Relaxed structures: Cmcm InVO4(011) on P63mc ZnO(11-20)

1 cell of InVO4(011) on 2 of ZnO(11-20), with [100] along [1-100]; the film is strained by −2.7% and −3.1% in the plane and +2.5% along its normal. The learned potential PET-MAD placed the film on the substrate, for up to three pairs of terminations. DFT then relaxed up to 6 Å on each side of the interface, with the rest of the substrate held and the rest of the film rigid, and the same atoms of each slab alone.

The interface (14 In, 112 O, 14 V and 56 Zn atoms), relaxed in r2SCAN+rVV10:
196
Lattice="0 5.5981 0 -10.4037 0 0 0 0 53.76" pbc="T T F"
O -7.161 0.98 6.584
O -1.96 0.98 6.584
O -9.762 4.628 6.586
O -4.56 4.628 6.586
Zn -5.339 0.711 6.83
Zn -0.137 0.711 6.83
Zn -7.939 4.895 6.832
Zn -2.737 4.895 6.832
O -9.773 1.843 8.206
O -4.571 1.843 8.206
Zn -7.803 1.911 8.155
Zn -2.601 1.911 8.155
Zn -5.202 3.692 8.153
Zn 0 3.692 8.153
O -7.171 3.761 8.204
O -1.97 3.761 8.204
O -7.186 0.95 9.802
Zn -5.211 0.916 9.836
O -1.984 0.95 9.802
Zn -0.009 0.916 9.836
O -9.786 4.651 9.803
Zn -7.811 4.683 9.837
O -4.584 4.651 9.803
Zn -2.61 4.683 9.837
O -9.776 1.866 11.425
Zn -7.801 1.866 11.425
O -4.574 1.866 11.425
Zn -2.599 1.866 11.425
Zn -10.402 3.732 11.425
O -7.175 3.732 11.425
Zn -5.2 3.732 11.425
O -1.974 3.732 11.425
Zn -10.402 0.933 13.041
O -7.175 0.933 13.041
Zn -5.2 0.933 13.041
O -1.974 0.933 13.041
O -9.776 4.665 13.041
Zn -7.801 4.665 13.041
O -4.574 4.665 13.041
Zn -2.599 4.665 13.041
O -9.776 1.866 14.657
Zn -7.801 1.866 14.657
O -4.574 1.866 14.657
Zn -2.599 1.866 14.657
Zn -10.402 3.732 14.657
O -7.175 3.732 14.657
Zn -5.2 3.732 14.657
O -1.974 3.732 14.657
Zn -10.402 0.933 16.273
O -7.175 0.933 16.273
Zn -5.2 0.933 16.273
O -1.974 0.933 16.273
O -9.776 4.665 16.273
Zn -7.801 4.665 16.273
O -4.574 4.665 16.273
Zn -2.599 4.665 16.273
O -9.776 1.866 17.889
Zn -7.801 1.866 17.889
O -4.574 1.866 17.889
Zn -2.599 1.866 17.889
Zn -10.402 3.732 17.889
O -7.175 3.732 17.889
Zn -5.2 3.732 17.889
O -1.974 3.732 17.889
Zn -10.402 0.933 19.505
O -7.175 0.933 19.505
Zn -5.2 0.933 19.505
O -1.974 0.933 19.505
O -9.776 4.665 19.505
Zn -7.801 4.665 19.505
O -4.574 4.665 19.505
Zn -2.599 4.665 19.505
O -9.776 1.866 21.121
Zn -7.801 1.866 21.121
O -4.574 1.866 21.121
Zn -2.599 1.866 21.121
Zn -10.402 3.732 21.121
O -7.175 3.732 21.121
Zn -5.2 3.732 21.121
O -1.974 3.732 21.121
Zn -5.21 0.933 22.719
O -1.944 0.938 22.704
O -9.754 4.673 22.733
O -4.569 4.686 22.682
Zn -2.591 4.695 22.693
O -7.188 0.949 22.78
Zn -10.375 0.95 22.778
Zn -7.793 4.66 22.776
Zn -5.265 3.695 24.207
O -1.906 3.724 24.234
O -4.577 1.869 24.318
Zn -2.588 1.899 24.29
O -9.762 1.858 24.431
Zn -7.804 1.878 24.399
Zn -10.345 3.746 24.363
O -7.219 3.774 24.481
O -4.566 4.702 25.709
O -1.876 0.928 25.83
Zn -2.596 4.729 25.759
Zn -5.253 0.898 25.931
O -9.705 4.663 25.998
Zn -10.334 0.948 26.117
O -7.24 1.012 26.119
Zn -7.736 4.709 26.219
Zn -4.919 3.516 27.155
O -2.119 3.667 27.288
Zn -2.709 1.799 27.378
O -4.595 1.702 27.518
Zn -0.122 3.76 27.512
Zn -7.851 2.179 27.561
O -9.738 1.91 27.803
O -6.794 3.768 27.83
O -1.828 0.607 28.711
O -4.122 4.443 28.722
O -9.132 4.749 28.764
V -2.407 4.63 29.222
O -0.963 3.651 29.385
In -0.427 1.683 29.821
In -5.842 4.421 29.812
V -9.138 4.519 30.4
O -7.532 4.61 30.907
O -2.614 4.76 30.856
O -9.623 2.964 31.048
O -9.929 0.291 31.154
O -4.997 0.243 31.262
O -7.256 1.727 31.335
O -4.901 3.123 31.258
O -1.924 1.801 31.463
V -5.695 1.697 31.904
In -3.848 4.521 32.532
In -8.98 1.663 32.563
V -1.896 1.736 33.111
O -5.58 1.705 33.564
O -2.685 0.285 33.728
O -0.336 1.732 33.7
O -2.695 3.17 33.741
O -8.072 0.329 33.963
O -8.099 3.067 33.964
O -0.035 4.521 34.04
O -5.258 4.518 34.116
V -8.876 4.502 34.595
In -6.995 1.713 35.182
In -1.793 4.513 35.181
V -5.115 4.522 35.77
O -8.778 4.503 36.259
O -3.554 4.454 36.33
O -5.871 0.373 36.409
O -5.907 3.093 36.411
O -0.94 0.253 36.629
O -0.902 3.132 36.625
O -3.254 1.761 36.704
O -8.433 1.722 36.777
V -1.694 1.703 37.266
In -5.015 1.714 37.852
In -10.217 4.512 37.854
V -8.337 1.723 38.441
O -1.597 1.704 38.931
O -6.777 1.655 39.001
O -9.129 0.294 39.082
O -9.093 3.172 39.08
O -4.125 0.333 39.296
O -4.162 3.052 39.3
O -1.252 4.521 39.449
O -6.477 4.56 39.376
V -4.916 4.502 39.938
In -3.035 1.713 40.525
In -8.237 4.513 40.524
V -1.155 4.522 41.112
O -4.825 4.502 41.594
O -9.992 4.516 41.662
O -1.91 0.366 41.78
O -1.911 3.074 41.769
O -7.352 0.273 41.921
O -7.344 3.147 41.911
O -9.703 1.718 42.117
O -4.487 1.71 42.093
V -8.107 1.714 42.563
In -6.303 4.51 43.174
In -1.026 1.724 43.29
V -4.381 1.712 43.742
O -7.9 1.717 44.201
O -2.83 1.714 44.331
O -5.17 0.283 44.367
O -5.173 3.138 44.37
O -0.181 0.396 44.808
O -0.179 3.044 44.808
O -7.585 4.513 44.849
O -2.578 4.513 45.233
V -0.881 4.519 45.533
In -9.233 1.718 45.846
In -4.448 4.51 45.821
V -7.562 4.515 46.531
O -8.389 0.295 47.053
O -8.401 3.145 47.056
O -0.622 4.518 47.094
O -5.888 4.505 47.151

The strained slab of Cmcm InVO4(011) alone (14 In, 56 O and 14 V atoms), relaxed in r2SCAN+rVV10:
84
Lattice="0 5.5981 0 -10.4037 0 0 0 0 32" pbc="T T F"
O -4.11 4.512 6.71
O -1.6 0.286 6.809
O -1.602 3.135 6.811
O -9.395 4.506 6.787
V -2.438 4.511 7.326
In -0.772 1.71 8.03
In -5.558 4.518 8.035
V -9.126 4.507 8.346
O -7.428 4.512 8.635
O -2.432 4.512 9.01
O -9.832 0.378 9.071
O -9.83 3.038 9.072
O -4.84 0.295 9.484
O -7.186 1.713 9.527
O -4.843 3.142 9.485
O -2.119 1.709 9.662
V -5.634 1.718 10.117
In -8.989 1.705 10.579
In -3.715 4.518 10.686
V -1.91 1.715 11.301
O -5.524 1.721 11.768
O -0.312 1.71 11.752
O -2.67 3.152 11.94
O -2.68 0.288 11.953
O -8.098 0.35 12.085
O -8.102 3.069 12.077
O -0.027 4.512 12.189
O -5.197 4.525 12.257
V -8.863 4.506 12.741
In -6.982 1.718 13.329
In -1.781 4.517 13.328
V -5.103 4.527 13.916
O -8.766 4.508 14.406
O -3.542 4.459 14.476
O -5.859 0.377 14.555
O -5.894 3.098 14.557
O -0.927 0.257 14.775
O -0.89 3.136 14.772
O -8.421 1.727 14.924
O -3.242 1.765 14.851
V -1.682 1.707 15.413
In -5.003 1.718 15.999
In -10.204 4.517 16
V -8.325 1.728 16.588
O -6.764 1.66 17.148
O -1.584 1.709 17.077
O -9.116 0.299 17.229
O -9.081 3.176 17.227
O -4.112 0.337 17.443
O -4.149 3.056 17.447
O -6.464 4.564 17.522
O -1.239 4.526 17.595
V -4.904 4.506 18.084
In -3.023 1.718 18.672
In -8.225 4.517 18.67
V -1.143 4.527 19.259
O -4.812 4.506 19.741
O -9.979 4.52 19.809
O -1.898 0.37 19.927
O -1.899 3.079 19.916
O -7.34 0.278 20.068
O -7.332 3.152 20.058
O -4.474 1.714 20.239
O -9.691 1.722 20.264
V -8.095 1.718 20.71
In -6.29 4.514 21.32
In -1.014 1.728 21.436
V -4.369 1.716 21.888
O -7.888 1.722 22.348
O -5.157 0.287 22.513
O -2.818 1.719 22.477
O -5.16 3.142 22.516
O -0.169 0.4 22.955
O -0.167 3.048 22.954
O -7.573 4.518 22.996
O -2.566 4.518 23.38
V -0.869 4.523 23.679
In -9.221 1.722 23.992
In -4.436 4.515 23.968
V -7.55 4.519 24.678
O -8.376 0.299 25.2
O -8.389 3.15 25.203
O -0.61 4.523 25.24
O -5.876 4.509 25.297
